Relaxed structures from a DFT study of an O vacancy near the interface of Hf0.5Zr0.5O2/SiO2 on Si(001)

They can include metastable forms and reference structures, such as a clean host or a free molecule. Learned potentials proposed many of the starting structures, and made any amorphous part.

A reaction's end (H6Hf17O129Si122Zr16), relaxed in r2SCAN:
290
Lattice="10.8885 0 0 0 10.8885 0 1.0861 -0.355 38.0228" pbc="T T T"
O 2.851 2.751 0.144
O 8.316 8.134 0.196
Si 4.034 3.873 0.286
Si 9.464 9.286 0.26
Si 1.593 1.749 0.42
Si 2.01 7.068 0.383
Si 4.105 9.411 0.421
Si 7.207 6.985 0.497
Si 7.515 1.817 0.572
Si 9.186 3.6 0.604
Si 0.244 8.169 1.544
Si 2.83 0.074 1.621
Si 8.491 0.041 1.717
Si 5.677 2.803 1.654
Si 3.035 5.484 1.726
Si 5.637 8.215 1.741
Si 8.315 5.406 1.803
Si 0.104 2.787 1.855
Si 4.273 1.405 2.983
Si 9.787 6.821 3.005
Si 1.53 9.556 3.004
Si 7.035 9.597 3.048
Si 1.562 4.183 3.075
Si 4.346 6.83 3.134
Si 9.785 1.321 3.199
Si 6.928 4.128 3.163
Si 5.631 0.053 4.39
Si 8.35 2.733 4.447
Si 2.929 2.767 4.384
Si 0.217 5.517 4.448
Si 2.914 8.216 4.392
Si 8.404 8.194 4.376
Si 0.258 -0.024 4.5
Si 5.648 5.495 4.54
Si 1.605 1.403 5.798
Si 6.98 1.393 5.792
Si 4.25 4.113 5.811
Si 9.732 4.122 5.784
Si 1.568 6.876 5.793
Si 7.057 6.867 5.814
Si 9.733 9.53 5.804
Si 4.284 9.572 5.772
Si 8.361 0.03 7.127
Si 0.212 2.76 7.144
Si 5.635 2.762 7.149
Si 2.911 5.506 7.148
Si 5.66 8.223 7.149
Si 2.95 0.05 7.17
Si 8.392 5.482 7.175
Si 0.204 8.193 7.174
Si 4.31 1.414 8.537
Si 9.712 1.397 8.493
Si 1.56 4.15 8.505
Si 6.995 4.118 8.511
Si 4.291 6.846 8.511
Si 1.565 9.566 8.514
Si 7.024 9.581 8.518
Si 9.741 6.843 8.55
Si 11.053 0.018 9.85
Si 5.691 0.063 9.883
Si 8.341 2.745 9.871
Si 2.951 2.82 9.854
Si 5.646 5.481 9.881
Si 11.095 5.479 9.899
Si 2.945 8.221 9.876
Si 8.364 8.214 9.894
Si 1.555 1.423 11.099
Si 9.679 4.126 11.215
Si 1.577 6.86 11.236
Si 6.987 6.854 11.243
Si 4.347 9.583 11.218
Si 7.018 1.398 11.309
Si 4.314 4.139 11.294
Si 9.697 9.579 11.288
Si 2.967 0.138 12.432
Si 11.05 2.699 12.46
Si 8.341 5.505 12.602
Si 2.959 5.551 12.62
Si 5.674 8.224 12.645
Si 11.1 8.215 12.599
Si 8.318 0.004 12.724
Si 5.672 2.766 12.691
Si 1.516 4.092 13.736
Si 1.662 9.651 13.759
Si 4.265 1.365 13.983
Si 9.771 1.371 13.961
Si 9.723 6.869 13.967
Si 7.018 4.161 14.055
Si 4.251 6.955 14.056
Si 6.98 9.525 14.18
Si 2.597 2.577 15.112
Si 10.937 5.243 15.109
Si 0.55 0.225 15.181
Si 8.734 3.024 15.236
Si 3.256 8.79 15.234
Si 5.848 5.806 15.325
Si 5.068 10.431 15.277
Si 8.221 7.902 15.492
O 1.552 1.433 15.639
O 9.849 4.142 15.718
O 7.048 6.808 15.805
H 0.837 5.86 16.199
O 2.966 3.414 16.456
O 8.204 2.274 16.588
O 11.192 10.281 16.576
H 5.352 -0.04 16.68
O 5.087 5.422 16.714
O 2.434 8.615 16.678
O 8.887 8.193 16.971
Si 1.275 9.387 17.54
O 6.464 3.611 17.948
Si 2.545 3.467 18.017
O 9.994 6.036 18.05
Si 7.868 2.813 18.076
Si 5.291 4.707 18.139
O 1.041 4.098 18.203
Si 9.727 7.629 18.256
O 11.182 8.35 18.297
O 2.627 1.979 18.618
O 9.21 3.596 18.596
O 2.056 10.291 18.634
O 3.81 4.274 18.67
Si 10.472 4.643 18.739
O 7.492 1.601 19.044
O 5.913 5.677 19.277
Si 2.07 0.767 19.51
O 8.909 7.903 19.65
O 11.418 1.162 19.849
O 6.534 10.176 19.92
Si 7.515 0.549 20.252
O 10.665 4.935 20.318
O 9.09 0.126 20.39
Si 6.329 5.327 20.803
O 2.928 0.581 20.861
Si 10.34 0.926 21
O 7.783 4.693 21.106
Si 8.959 7.909 21.31
Hf 5.893 8.936 21.297
O 5.274 4.244 21.43
O 6.266 6.799 21.49
O 7.127 1.185 21.679
O 3.214 5.776 21.73
O 9.959 2.344 21.763
Zr 9.638 4.342 21.849
O 10.182 8.784 21.84
O 4.118 8.288 22.002
O 7.671 8.789 22.107
O 2.909 3.121 22.192
Si 3.893 4.385 22.227
O 1.565 7.751 22.163
O 10.979 0.235 22.32
Si 3.01 7.205 22.443
H 10.283 6.636 22.627
H 11.056 6.61 22.648
O 5.217 10.439 22.599
Hf 3.233 0.995 22.765
O 11.25 4.481 23.192
Zr 11.519 9.235 23.202
Zr 7.543 6.741 23.327
O 2.545 9.993 23.355
Hf 6.597 0.871 23.566
O 4.932 1.987 23.65
O 1.632 1.751 23.73
O 6.468 5.049 23.834
O 8.863 4.986 23.813
Hf 10.475 1.564 23.929
O 3.853 4.601 23.885
O 8.451 2.085 23.981
O 3.313 7.196 24.108
O 5.838 7.64 24.137
Hf 1.903 3.746 24.221
Zr 4.412 9.225 24.184
O 10.617 -0.215 24.792
Zr 10.463 5.972 24.774
O 8.753 7.466 24.795
O 11.485 7.812 24.767
O 6.302 10.155 24.87
Zr 7.527 3.659 25.039
Hf 5.043 5.932 25.024
O 3.776 0.299 25.145
O 11.031 2.993 25.342
O 1.429 5.439 25.446
O 6.648 1.682 25.571
Zr 4.584 2.198 25.804
O 2.733 2.961 25.97
O 5.613 4.025 25.956
Hf 2.162 7.294 26.075
O 3.716 8.736 26.104
O 6.731 6.258 26.355
O 3.78 6.011 26.572
O 9.774 5.951 26.628
O 8.651 9.725 26.572
Hf 8.325 7.565 26.807
Hf 10.551 10.419 26.847
Zr 6.855 10.63 26.781
O 1.484 0.745 26.935
O 1.29 9.1 26.945
O 8.017 3.737 26.952
Zr 3.056 10.447 26.99
O 9.958 1.433 27.165
Hf 0.943 2.676 27.233
O 4.768 0.847 27.415
O 6.528 8.79 27.61
Zr 6.512 4.91 27.937
O 1.881 6.82 28.105
O 9.985 7.883 28.076
O 7.311 1.109 28.238
O 10.409 3.907 28.265
O 2.26 3.729 28.404
Hf 8.887 2.499 28.459
O 4.92 3.614 28.46
Zr 3.369 5.439 28.563
O 8.039 6.157 28.601
Hf 9.968 5.843 28.82
O 5.226 6.381 28.918
O 10.614 10.297 28.94
O 2.796 9.662 28.969
Zr 0.836 8.489 29.061
Zr 5.63 1.847 29.269
O 0.921 1.836 29.437
O 7.297 3.449 29.473
Hf 5.793 8.314 29.453
O 5.433 10.448 29.737
O 3.741 1.47 29.956
O 11.067 6.913 30.206
Hf 2.362 2.925 30.295
O 9.26 1.862 30.353
O 2.93 5.06 30.462
O 7.395 8.182 30.456
Hf 3.63 10.335 30.607
Zr 10.886 0.463 30.673
O 9.549 4.663 30.803
O 4.438 8.445 30.976
O 0.912 9.342 30.985
O 5.838 2.504 31.329
Zr 7.92 3.235 31.49
O 1.982 0.845 31.689
O 1.045 3.665 31.724
Si 10.576 4.493 32.029
Si 7.716 8.396 32.024
O 3.489 3.332 32.175
O 7.085 4.946 32.16
Hf 11.168 7.847 32.234
O 2.403 7.195 32.339
O 9.178 7.841 32.297
O 9.882 0.102 32.396
O 7.469 9.947 32.391
Si 4.837 2.579 32.612
Zr 2.516 5.157 32.566
O 7.792 1.695 32.727
O 11.226 5.798 32.713
O 3.226 9.82 32.778
O 6.51 7.593 32.855
Si 8.401 0.237 33.025
O 4.29 1.091 32.996
Hf 4.07 7.936 33.035
Si 2.77 0.46 33.082
O 9.759 3.587 33.142
O 4.741 5.935 33.053
Si 6.389 5.941 33.191
O 5.446 3.315 33.936
O 11.207 8.714 34.017
O 1.944 0.767 34.402
O 2.435 5.212 34.529
O 8.24 0.058 34.647
O 7.2 5.832 34.602
Si 9.986 3.435 34.802
O 3.42 7.628 34.899
O 11.511 2.875 35.141
O 8.79 2.507 35.331
O 9.269 7.467 35.331
O 3.487 2.547 35.414
O 9.648 4.91 35.363
Si 1.96 1.952 35.523
Si 5.113 2.808 35.467
Si 2.45 6.476 35.541
Si 10.761 8.148 35.452
O 6.197 1.581 35.625
Si 8.5 6.059 35.563
Si 7.808 1.248 35.653
O 11.831 6.997 35.837
O 5.438 3.827 36.701
O 10.808 9.244 36.683
O 1.867 1.278 36.995
O 2.886 5.912 37.003
O 7.883 5.999 37.065
O 8.164 0.8 37.154
H 5.838 9.629 37.233
H 10.757 3.666 37.296
O 4.106 7.922 37.967

A reaction's end (H6Hf17O129Si122Zr16), relaxed in r2SCAN:
290
Lattice="10.8885 0 0 0 10.8885 0 1.0861 -0.355 38.0228" pbc="T T T"
O 2.87 2.744 0.15
O 8.337 8.124 0.203
Si 4.046 3.873 0.29
Si 9.476 9.286 0.262
Si 1.609 1.745 0.426
Si 2.024 7.065 0.386
Si 4.127 9.4 0.407
Si 7.22 6.983 0.505
Si 7.529 1.815 0.575
Si 9.206 3.593 0.6
Si 0.265 8.171 1.539
Si 2.854 0.066 1.607
Si 8.51 0.04 1.715
Si 5.697 2.806 1.652
Si 3.053 5.482 1.726
Si 5.656 8.216 1.741
Si 8.337 5.399 1.796
Si 0.124 2.785 1.857
Si 4.298 1.395 2.967
Si 9.813 6.812 2.989
Si 1.558 9.549 2.994
Si 7.06 9.592 3.041
Si 1.586 4.177 3.07
Si 4.371 6.823 3.128
Si 9.811 1.312 3.194
Si 6.954 4.122 3.158
Si 5.658 0.048 4.375
Si 8.377 2.725 4.437
Si 2.958 2.757 4.367
Si 0.243 5.513 4.434
Si 2.941 8.21 4.381
Si 8.434 8.185 4.357
Si 0.289 -0.032 4.488
Si 5.677 5.489 4.531
Si 1.641 1.393 5.78
Si 7.01 1.38 5.775
Si 4.282 4.099 5.792
Si 9.764 4.112 5.766
Si 1.598 6.866 5.775
Si 7.093 6.859 5.796
Si 9.766 9.514 5.783
Si 4.317 9.565 5.754
Si 8.395 0.012 7.099
Si 0.249 2.751 7.119
Si 5.669 2.75 7.129
Si 2.941 5.491 7.122
Si 5.698 8.215 7.124
Si 2.988 0.042 7.15
Si 8.428 5.473 7.154
Si 0.238 8.182 7.154
Si 4.35 1.403 8.518
Si 9.753 1.376 8.453
Si 1.597 4.135 8.483
Si 7.034 4.104 8.483
Si 4.329 6.831 8.47
Si 9.782 6.827 8.528
Si 1.607 9.552 8.484
Si 7.063 9.567 8.496
Si 11.1 0.009 9.812
Si 8.387 2.721 9.822
Si 2.993 2.81 9.832
Si 5.677 5.467 9.84
Si 2.992 8.204 9.834
Si 5.731 0.049 9.861
Si 11.137 5.464 9.877
Si 8.406 8.197 9.867
Si 1.601 1.407 11.069
Si 9.724 4.085 11.171
Si 1.639 6.843 11.198
Si 7.02 6.829 11.197
Si 4.386 9.557 11.184
Si 9.755 9.564 11.242
Si 7.069 1.392 11.269
Si 4.354 4.136 11.267
Si 3.006 0.111 12.396
Si 11.11 2.687 12.437
Si 8.357 5.443 12.529
Si 11.166 8.199 12.545
Si 5.72 2.763 12.647
Si 3.009 5.549 12.61
Si 5.716 8.198 12.606
Si 8.387 0 12.661
Si 1.574 4.078 13.727
Si 1.713 9.628 13.745
Si 9.77 6.798 13.822
Si 4.325 1.349 13.916
Si 9.831 1.352 13.924
Si 7.046 4.141 14.044
Si 4.307 6.947 14.057
Si 7.055 9.517 14.085
Si 2.68 2.554 15.075
Si 10.947 5.214 15.058
Si 0.61 0.217 15.159
Si 8.762 2.979 15.197
Si 3.368 8.837 15.2
Si 5.18 10.446 15.202
Si 5.905 5.808 15.34
Si 8.305 7.862 15.305
O 1.619 1.426 15.597
O 9.861 4.117 15.688
O 7.128 6.817 15.74
H 0.795 5.896 16.146
O 3.107 3.344 16.433
O 8.229 2.175 16.522
H 5.461 -0.025 16.606
O 11.276 10.303 16.573
O 9.127 8.138 16.694
O 2.646 8.794 16.7
O 5.203 5.495 16.783
Si 1.391 9.432 17.526
O 6.436 3.492 17.822
Si 7.851 2.716 18.001
Si 2.593 3.442 17.968
O 1.063 4.05 18.015
Si 9.887 7.617 18.025
Si 5.352 4.646 18.144
O 10.024 5.995 18.083
O 11.387 8.218 18.108
O 9.168 3.558 18.49
O 2.634 1.983 18.64
O 3.839 4.275 18.643
Si 10.494 4.53 18.632
O 1.974 10.328 18.739
O 7.465 1.534 19.012
O 9.028 8.208 19.286
O 6.079 5.46 19.354
Si 2.044 0.824 19.588
O 11.418 1.309 19.962
O 6.66 10.1 20.073
O 10.766 4.612 20.214
Si 7.489 0.599 20.328
O 9.081 0.323 20.565
O 2.908 0.637 20.934
Si 6.318 5.245 20.935
H 9.748 6.625 20.882
Si 9.299 8.026 20.879
Si 10.362 1.091 21.143
Hf 5.982 8.757 21.345
O 5.299 4.108 21.515
O 7.852 4.988 21.459
O 6.02 6.665 21.621
O 10.338 8.968 21.587
O 6.989 1.304 21.686
O 3.287 5.764 21.733
O 7.927 8.191 21.801
Zr 9.853 4.546 21.913
O 4.08 8.323 21.94
O 10.013 2.485 21.987
O 2.836 3.166 22.248
O 1.527 7.664 22.198
Si 3.899 4.364 22.281
O 11.005 0.318 22.417
Si 3.013 7.196 22.425
O 5.569 10.179 22.656
Hf 3.085 1.065 22.863
H 9.606 6.521 22.869
O 11.364 4.846 23.191
Zr 11.541 9.214 23.157
Zr 7.607 6.536 23.303
O 2.55 9.978 23.328
Hf 6.569 0.863 23.596
O 4.864 1.912 23.635
O 1.562 1.85 23.824
O 3.852 4.595 23.939
O 6.463 4.985 23.932
O 8.882 4.719 24.049
Hf 10.411 1.55 24.062
O 8.39 1.887 24.077
O 3.333 7.205 24.097
O 5.894 7.601 24.1
Zr 4.434 9.183 24.18
Hf 1.862 3.848 24.293
O 11.437 7.837 24.735
Zr 10.371 6.024 24.802
O 10.617 10.621 24.828
O 8.611 7.376 24.869
O 6.179 10.17 24.995
O 3.655 0.341 25.137
Zr 7.5 3.58 25.13
Hf 5.05 5.949 25.077
O 10.977 3.097 25.349
O 1.362 5.484 25.543
O 6.552 1.678 25.617
Zr 4.522 2.198 25.826
O 2.686 3.021 26.008
O 5.564 4.022 26.038
Hf 2.119 7.316 26.08
O 3.687 8.756 26.093
O 6.645 6.277 26.449
O 3.735 6.041 26.584
O 8.596 9.721 26.595
O 9.74 6.002 26.707
Hf 8.258 7.56 26.876
Hf 10.494 10.421 26.874
Zr 6.8 10.619 26.856
O 1.424 0.778 26.952
O 7.973 3.739 27.03
O 1.238 9.112 26.95
Zr 2.991 10.462 26.98
O 9.891 1.458 27.124
Hf 0.896 2.716 27.251
O 4.688 0.862 27.435
O 6.485 8.784 27.669
Zr 6.46 4.905 28.004
O 1.855 6.867 28.125
O 9.924 7.924 28.149
O 7.262 1.12 28.285
O 10.362 3.912 28.301
O 2.208 3.759 28.424
Hf 8.856 2.489 28.5
O 4.866 3.63 28.551
Zr 3.316 5.472 28.581
O 7.988 6.164 28.663
Hf 9.921 5.855 28.857
O 5.17 6.388 28.965
O 2.747 9.685 28.971
O 10.58 10.334 28.966
Zr 11.68 8.503 29.081
Zr 5.583 1.855 29.314
O 0.882 1.86 29.458
O 7.27 3.445 29.518
Hf 5.745 8.313 29.501
O 5.38 10.451 29.757
O 3.696 1.477 29.993
O 11.047 6.917 30.233
Hf 2.33 2.948 30.308
O 9.231 1.864 30.394
O 2.872 5.086 30.48
O 7.356 8.191 30.491
Hf 3.568 10.338 30.619
Zr 10.863 0.479 30.703
O 9.519 4.665 30.837
O 4.381 8.453 31.004
O 0.893 9.352 31.004
O 5.816 2.49 31.363
Zr 7.894 3.24 31.527
O 1.946 0.852 31.717
O 1.02 3.667 31.753
Si 10.551 4.495 32.057
Si 7.688 8.406 32.055
O 3.472 3.352 32.18
O 7.049 4.955 32.179
Hf 11.143 7.85 32.248
O 9.15 7.85 32.321
O 9.859 0.101 32.423
O 2.372 7.205 32.371
O 7.44 9.956 32.418
Si 4.806 2.586 32.635
Zr 2.49 5.168 32.583
O 11.199 5.802 32.738
O 7.772 1.702 32.768
O 3.194 9.83 32.806
O 6.479 7.604 32.887
O 4.251 1.107 33.033
Si 8.379 0.241 33.051
Si 2.738 0.467 33.107
O 4.711 5.946 33.078
Hf 4.038 7.949 33.065
O 9.736 3.588 33.17
Si 6.359 5.95 33.214
O 5.425 3.323 33.953
O 11.194 8.715 34.032
O 1.914 0.773 34.428
O 2.409 5.211 34.548
O 7.18 5.836 34.619
O 8.223 0.055 34.672
Si 9.968 3.438 34.828
O 3.391 7.633 34.928
O 11.494 2.882 35.165
O 9.251 7.473 35.344
O 8.776 2.508 35.362
O 3.47 2.557 35.433
O 9.63 4.913 35.384
Si 1.944 1.96 35.542
Si 5.098 2.813 35.481
Si 10.745 8.149 35.464
O 6.18 1.584 35.644
Si 8.483 6.064 35.575
Si 2.425 6.473 35.56
Si 7.791 1.248 35.672
O 11.807 6.994 35.861
O 5.435 3.837 36.707
O 10.801 9.253 36.687
O 1.864 1.28 37.013
O 2.872 5.903 37.016
O 7.87 6.006 37.079
O 8.15 0.792 37.171
H 5.86 9.611 37.217
H 10.784 3.665 37.298
O 4.132 7.905 37.961

A reaction's end (H4Hf17O129Si122Zr16), relaxed in r2SCAN:
288
Lattice="10.8885 0 0 0 10.8885 0 1.0861 -0.355 38.0228" pbc="T T T"
O 2.859 2.737 0.137
O 8.324 8.12 0.195
Si 4.037 3.863 0.282
Si 9.467 9.277 0.26
Si 1.597 1.738 0.413
Si 2.014 7.059 0.378
Si 4.113 9.397 0.421
Si 7.21 6.975 0.496
Si 7.517 1.807 0.57
Si 9.19 3.587 0.603
Si 0.25 8.158 1.542
Si 2.834 0.061 1.615
Si 8.492 0.028 1.715
Si 5.68 2.791 1.653
Si 3.037 5.471 1.721
Si 5.642 8.202 1.744
Si 8.319 5.392 1.8
Si 0.109 2.772 1.852
Si 4.279 1.388 2.979
Si 9.794 6.804 3.001
Si 1.538 9.54 3.002
Si 7.042 9.581 3.049
Si 1.569 4.166 3.072
Si 4.351 6.812 3.131
Si 9.792 1.304 3.196
Si 6.935 4.112 3.162
Si 5.638 0.036 4.388
Si 2.936 2.749 4.381
Si 8.357 2.715 4.445
Si 0.224 5.499 4.445
Si 2.921 8.198 4.391
Si 8.412 8.176 4.374
Si 0.265 -0.042 4.498
Si 5.654 5.476 4.539
Si 1.614 1.382 5.796
Si 6.989 1.372 5.79
Si 4.259 4.091 5.809
Si 9.742 4.101 5.782
Si 7.066 6.846 5.812
Si 1.577 6.854 5.79
Si 9.743 9.508 5.803
Si 4.293 9.552 5.771
Si 8.37 0.007 7.125
Si 0.222 2.738 7.143
Si 5.645 2.74 7.148
Si 2.919 5.482 7.146
Si 5.67 8.201 7.148
Si 2.959 0.028 7.169
Si 8.401 5.46 7.173
Si 0.213 8.169 7.173
Si 4.322 1.39 8.536
Si 9.724 1.372 8.491
Si 1.57 4.125 8.506
Si 7.007 4.093 8.51
Si 4.303 6.82 8.507
Si 1.577 9.539 8.511
Si 7.035 9.556 8.519
Si 9.752 6.818 8.55
Si 11.064 -0.012 9.846
Si 5.701 0.036 9.885
Si 8.354 2.719 9.868
Si 2.964 2.794 9.853
Si 5.659 5.457 9.879
Si 11.105 5.454 9.901
Si 2.958 8.192 9.873
Si 8.375 8.186 9.896
Si 1.57 1.389 11.092
Si 9.69 4.097 11.216
Si 1.591 6.832 11.237
Si 6.998 6.825 11.247
Si 4.361 9.549 11.217
Si 7.034 1.37 11.307
Si 4.328 4.115 11.293
Si 9.713 9.547 11.288
Si 2.975 0.098 12.427
Si 11.066 2.665 12.45
Si 2.973 5.526 12.623
Si 8.35 5.473 12.607
Si 11.116 8.184 12.604
Si 8.335 -0.028 12.72
Si 5.688 2.74 12.685
Si 5.687 8.195 12.653
Si 1.534 4.052 13.725
Si 1.676 9.618 13.772
Si 4.285 1.324 13.961
Si 9.793 1.335 13.951
Si 9.741 6.831 13.971
Si 7.026 4.128 14.063
Si 4.26 6.93 14.068
Si 7.006 9.493 14.184
Si 2.625 2.533 15.089
Si 10.955 5.195 15.099
Si 0.565 0.195 15.192
Si 8.748 2.978 15.224
Si 5.856 5.779 15.334
Si 3.28 8.779 15.252
Si 5.096 10.41 15.272
Si 8.245 7.863 15.502
O 1.572 1.404 15.637
O 9.868 4.092 15.711
O 7.064 6.776 15.797
H 0.875 5.813 16.174
O 3.042 3.363 16.425
O 8.219 2.201 16.563
O 11.204 10.26 16.593
H 5.373 -0.045 16.672
O 5.101 5.427 16.737
O 2.482 8.649 16.714
O 8.899 8.13 16.993
Si 1.282 9.368 17.567
O 6.486 3.577 17.884
Si 7.87 2.748 18.046
Si 2.591 3.401 17.978
O 10.033 5.941 17.966
O 1.068 3.997 18.124
Si 5.315 4.664 18.135
Si 9.773 7.525 18.238
O 11.215 8.268 18.266
O 2.688 1.91 18.571
O 9.222 3.515 18.566
O 3.833 4.222 18.658
Si 10.502 4.547 18.661
O 1.979 10.269 18.718
O 7.439 1.556 19.02
O 5.954 5.588 19.303
Si 2.088 0.776 19.537
O 9.002 7.716 19.673
O 0.591 1.299 19.911
O 6.663 10.103 19.99
O 10.726 4.867 20.228
Si 7.552 0.555 20.272
O 9.152 0.261 20.403
Si 6.353 5.248 20.833
O 2.957 0.608 20.884
Si 10.391 1.044 21.05
O 7.832 4.679 21.159
Si 9.164 7.772 21.325
Hf 5.996 8.843 21.334
O 5.297 4.164 21.455
O 6.273 6.709 21.529
O 7.136 1.207 21.683
O 3.291 5.784 21.704
O 10.275 8.833 21.726
Zr 9.737 4.495 21.84
O 10.041 2.443 21.88
O 4.144 8.282 21.973
O 7.814 8.561 22.091
O 2.858 3.168 22.191
Si 3.908 4.38 22.227
O 1.56 7.698 22.186
O 10.996 0.271 22.341
Si 3.028 7.201 22.424
O 5.377 10.333 22.601
Hf 3.166 1.046 22.799
O 11.322 4.862 23.149
Zr 0.666 9.224 23.162
Zr 7.58 6.669 23.338
O 2.571 9.999 23.314
Hf 6.59 0.877 23.564
O 4.907 1.972 23.601
O 1.589 1.829 23.738
O 3.853 4.605 23.888
O 8.882 4.948 23.879
O 6.469 5.02 23.853
Hf 10.441 1.552 23.961
O 8.43 2.019 24.02
O 3.337 7.204 24.099
O 5.873 7.63 24.111
Hf 1.854 3.842 24.188
Zr 4.432 9.219 24.154
O 11.482 7.833 24.737
Zr 10.445 6.03 24.801
O 8.742 7.465 24.81
O 10.631 10.65 24.789
O 6.263 10.174 24.912
Hf 5.046 5.942 25.025
O 3.724 0.348 25.106
Zr 7.527 3.641 25.056
O 10.984 3.108 25.267
O 1.411 5.476 25.513
O 6.596 1.708 25.565
Zr 4.546 2.23 25.769
O 2.698 3.028 25.925
O 5.599 4.042 25.978
Hf 2.165 7.327 26.068
O 3.714 8.781 26.084
O 6.722 6.28 26.359
O 3.783 6.053 26.567
O 8.635 9.757 26.574
O 9.771 5.989 26.665
Zr 6.83 -0.244 26.8
Hf 8.308 7.592 26.825
Hf 10.536 10.456 26.839
O 1.464 0.805 26.91
O 1.272 9.136 26.927
O 8.009 3.758 26.962
Zr 3.029 10.487 26.964
O 9.941 1.489 27.097
Hf 0.924 2.744 27.181
O 4.727 0.895 27.393
O 6.527 8.798 27.615
Zr 6.501 4.932 27.942
O 1.895 6.878 28.105
O 9.961 7.921 28.098
O 7.296 1.142 28.232
O 10.398 3.934 28.26
O 2.247 3.755 28.378
Hf 8.887 2.514 28.456
O 4.903 3.657 28.489
Zr 3.357 5.471 28.556
O 8.019 6.188 28.612
Hf 9.948 5.868 28.832
O 5.213 6.405 28.92
O 10.602 10.342 28.928
O 2.77 9.713 28.952
Zr 11.709 8.519 29.052
Zr 5.614 1.884 29.26
O 0.899 1.871 29.427
O 7.298 3.472 29.467
Hf 5.783 8.331 29.455
O 5.416 10.468 29.705
O 3.731 1.498 29.951
O 11.067 6.934 30.201
Hf 2.346 2.952 30.273
O 9.247 1.88 30.351
O 2.898 5.087 30.447
O 7.386 8.204 30.457
Hf 3.617 10.36 30.589
Zr 10.882 0.492 30.668
O 9.543 4.68 30.804
O 4.423 8.472 30.967
O 0.897 9.365 30.976
O 5.836 2.518 31.321
Zr 7.914 3.253 31.488
O 1.973 0.865 31.677
O 1.04 3.68 31.721
Si 10.572 4.508 32.029
Si 7.71 8.417 32.024
O 3.489 3.359 32.152
O 7.076 4.965 32.154
Hf 11.162 7.866 32.227
O 2.395 7.215 32.333
O 9.171 7.859 32.293
O 9.878 0.124 32.39
O 7.463 9.968 32.386
Si 4.829 2.599 32.601
Zr 2.511 5.176 32.556
O 7.786 1.715 32.728
O 11.22 5.815 32.708
O 3.215 9.84 32.769
O 6.503 7.614 32.855
Si 8.398 0.257 33.02
O 4.278 1.113 32.984
O 4.734 5.957 33.043
Hf 4.059 7.958 33.032
Si 2.76 0.479 33.07
O 9.756 3.601 33.142
Si 6.381 5.96 33.187
O 5.437 3.329 33.929
O 11.201 8.724 34.015
O 1.934 0.783 34.391
O 2.432 5.222 34.518
O 8.241 0.07 34.641
O 7.194 5.846 34.596
Si 9.983 3.445 34.802
O 3.413 7.64 34.895
O 11.508 2.887 35.142
O 8.789 2.516 35.333
O 9.263 7.476 35.329
O 3.483 2.556 35.409
O 9.643 4.92 35.361
Si 10.757 8.154 35.449
Si 1.957 1.961 35.519
Si 5.11 2.815 35.46
Si 2.446 6.483 35.535
Si 7.806 1.256 35.649
O 6.195 1.589 35.614
Si 8.493 6.068 35.56
O 11.826 7.001 35.83
O 5.438 3.827 36.699
O 10.806 9.244 36.684
O 1.869 1.277 36.987
O 2.883 5.912 36.994
O 8.159 0.801 37.149
O 7.877 6.001 37.062
H 5.849 9.615 37.233
H 10.76 3.653 37.295
O 4.116 7.908 37.965
